Relaxed point defects in MnFeCo2 (P4/mmm)

Each is one defect in a periodic cell, named by the atoms that it adds and removes. Nearby atoms may have rearranged, and its site needn't be the most stable one. Unless it was free, the lattice is the bulk crystal's, which may come from another functional.

Nb in place of one Mn atom (Co32Fe16Mn15Nb, net moment 142.2 μB), relaxed in r2SCAN:
64
Lattice="0 8.0458 -5.6765 8.0458 0 -5.6765 0 -8.0458 -5.6765" pbc="T T T"
Co 6.018 0 -15.596
Co 6.034 0 -12.771
Fe 6.035 -2.011 -11.353
Mn 4.03 0 -11.353
Fe 6.035 2.011 -11.353
Co 6.033 -4.023 -9.934
Co 0 -2.028 -9.919
Co 4.023 -2.012 -9.934
Co 2.028 0 -9.919
Co 6.034 0 -9.935
Co 0 2.028 -9.919
Co 4.023 2.012 -9.934
Co 6.033 4.023 -9.934
Fe 6.03 -6.03 -8.507
Mn 4.023 -4.023 -8.515
Fe 2.016 -2.016 -8.507
Fe 6.03 -2.016 -8.522
Mn 0 0 -8.481
Mn 4.023 0 -8.515
Fe 2.016 2.016 -8.507
Fe 6.03 2.016 -8.522
Mn 4.023 4.023 -8.515
Fe 6.03 6.03 -8.507
Co 4.023 -6.033 -7.096
Co 2.012 -4.023 -7.096
Co 6.033 -4.023 -7.096
Co 0 -2.012 -7.094
Co 4.023 -2.012 -7.096
Co 2.012 0 -7.094
Co 6.018 0 -7.11
Co 0 2.012 -7.094
Co 4.023 2.012 -7.096
Co 2.012 4.023 -7.096
Co 6.033 4.023 -7.096
Co 4.023 6.033 -7.096
Fe 2.042 -6.004 -5.677
Mn 0 -4.016 -5.677
Mn 4.023 -4.023 -5.677
Fe 2.011 -2.011 -5.677
Fe 6.004 -2.042 -5.677
Mn 0 0 -5.677
Mn 4.016 0 -5.677
Fe 2.011 2.011 -5.677
Fe 6.004 2.042 -5.677
Mn 0 4.016 -5.677
Mn 4.023 4.023 -5.677
Fe 2.042 6.004 -5.677
Co 2.012 -4.023 -4.257
Co 0 -2.012 -4.259
Co 4.023 -2.012 -4.257
Co 2.012 0 -4.259
Co 0 2.012 -4.259
Co 4.023 2.012 -4.257
Co 2.012 4.023 -4.257
Mn 0 0 -2.872
Mn 0 -4.023 -2.838
Fe 2.016 -2.016 -2.846
Mn 4.023 0 -2.838
Fe 2.016 2.016 -2.846
Mn 0 4.023 -2.838
Co 0 -2.028 -1.434
Co 2.028 0 -1.434
Co 0 2.028 -1.434
Nb 0 0 0

Nb in place of one Fe atom (Co32Fe15Mn16Nb, net moment 141.2 μB), relaxed in r2SCAN:
64
Lattice="0 8.0458 -5.6765 8.0458 0 -5.6765 0 -8.0458 -5.6765" pbc="T T T"
Co 6.038 0.001 -15.609
Co 8.014 2.014 -15.584
Fe 6.038 -2.009 -14.19
Fe 6.038 2.014 -14.19
Co 6.038 -4.02 -12.77
Co 4.028 -2.009 -12.77
Co 6.038 0.001 -12.77
Co 4.063 2.014 -12.796
Co 6.038 4.026 -12.77
Mn 4.028 -4.019 -11.352
Mn 8.032 -4.003 -11.352
Fe 6.038 -2.009 -11.352
Mn 4.045 -0.016 -11.352
Nb 2.015 2.014 -11.352
Fe 6.048 2.014 -11.352
Mn 4.045 4.043 -11.352
Fe 6.038 6.037 -11.352
Mn 8.032 8.03 -11.352
Co 4.026 -6.032 -9.935
Co 2.015 -4.021 -9.935
Co 6.038 -4.02 -9.933
Co 0.003 -2.009 -9.933
Co 4.028 -2.009 -9.933
Co 2.015 -0.034 -9.907
Co 6.038 0.001 -9.933
Co 4.063 2.014 -9.907
Co 6.038 4.026 -9.933
Co 2.015 4.061 -9.907
Co 4.027 6.037 -9.933
Mn 4.031 -4.016 -8.52
Fe 2.015 -2.009 -8.513
Fe 6.038 -2.009 -8.513
Mn -0.001 -0.002 -8.507
Mn 4.031 -0.002 -8.507
Fe 2.015 2.014 -8.474
Fe 6.038 2.014 -8.513
Mn -0.001 4.03 -8.507
Mn 4.031 4.03 -8.507
Fe 2.015 6.037 -8.513
Mn 4.031 8.043 -8.52
Co 2.015 -3.985 -7.12
Co 0.003 -2.009 -7.094
Co 4.027 -2.009 -7.094
Co 2.015 0.003 -7.092
Co 6.038 0.001 -7.094
Co 0.004 2.014 -7.092
Co 4.026 2.014 -7.092
Co 8.014 2.014 -7.12
Co 2.015 4.025 -7.092
Co 0.003 6.036 -7.094
Co 2.015 8.012 -7.12
Fe 2.015 -1.999 -5.675
Mn 0.002 0.001 -5.675
Mn 4.028 0.001 -5.675
Fe 2.015 2.014 -5.675
Fe 6.028 2.014 -5.675
Mn 0.002 4.027 -5.675
Fe 2.015 6.026 -5.675
Co 0.003 -2.009 -4.256
Co 2.015 0.003 -4.259
Co 0.004 2.014 -4.259
Fe 2.015 2.014 -2.876
Mn -0.001 -0.002 -2.844
Mn -0.001 4.03 -2.844

Nb in place of one Co atom (Co31Fe16Mn16Nb, net moment 140.8 μB), relaxed in r2SCAN:
64
Lattice="0 8.0458 -5.6765 8.0458 0 -5.6765 0 -8.0458 -5.6765" pbc="T T T"
Fe 6.035 -2.01 -14.191
Co 4.027 -2.009 -12.771
Co 6.035 -0.001 -12.765
Co 4.027 2.014 -12.771
Co 6.035 4.029 -12.765
Fe 2.018 -2.01 -11.351
Fe 6.035 -2.009 -11.351
Mn 4.029 -0.003 -11.35
Fe 2.08 2.014 -11.394
Mn 4.029 4.03 -11.35
Fe 6.035 6.036 -11.35
Mn 4.025 -4.016 -11.35
Fe 6.041 2.014 -11.346
Co 2.015 -4.019 -9.933
Co 6.022 -4.005 -9.932
Co 0.004 -2.008 -9.933
Co 4.027 -2.009 -9.933
Co 2.031 -0.014 -9.932
Co 6.039 0.001 -9.932
Nb 0.004 2.014 -9.932
Co 4.035 2.014 -9.932
Co 2.031 4.041 -9.933
Co 6.039 4.026 -9.933
Co 4.027 6.036 -9.933
Co 6.023 8.032 -9.932
Fe 5.975 -6.032 -8.471
Mn 4.025 -4.016 -8.515
Fe 2.018 -2.01 -8.515
Fe 6.035 -2.008 -8.514
Mn 0.004 -0.036 -8.477
Mn 4.029 -0.003 -8.515
Fe 2.08 2.014 -8.471
Fe 6.041 2.014 -8.519
Mn 4.029 4.03 -8.515
Mn 0.004 4.063 -8.476
Fe 2.018 6.037 -8.514
Mn 4.025 8.043 -8.515
Co 2.018 -4.017 -7.1
Co 0.004 -2.009 -7.095
Co 4.027 -2.009 -7.094
Co 2.018 -0.001 -7.089
Co 6.036 -0.001 -7.099
Co 0.004 2.014 -7.067
Co 4.027 2.014 -7.094
Co 2.018 4.029 -7.089
Co 6.035 4.029 -7.1
Co 0.004 6.037 -7.094
Co 2.018 8.045 -7.1
Mn 0.004 -3.983 -5.712
Fe 2.018 -2.009 -5.674
Mn 0.004 0.001 -5.67
Mn 4.025 -0.003 -5.673
Fe 2.012 2.014 -5.669
Fe 5.975 2.014 -5.717
Mn 0.004 4.026 -5.67
Co 0.004 -2.01 -4.256
Co 2.015 0.001 -4.256
Co 0.004 2.014 -4.256
Co 4.019 2.014 -4.256
Mn 0.004 0.001 -2.842
Fe 2.012 2.014 -2.843
Mn 0.004 4.026 -2.843
Co 0.004 2.014 -1.445
Mn 0.004 -0.035 -0.035
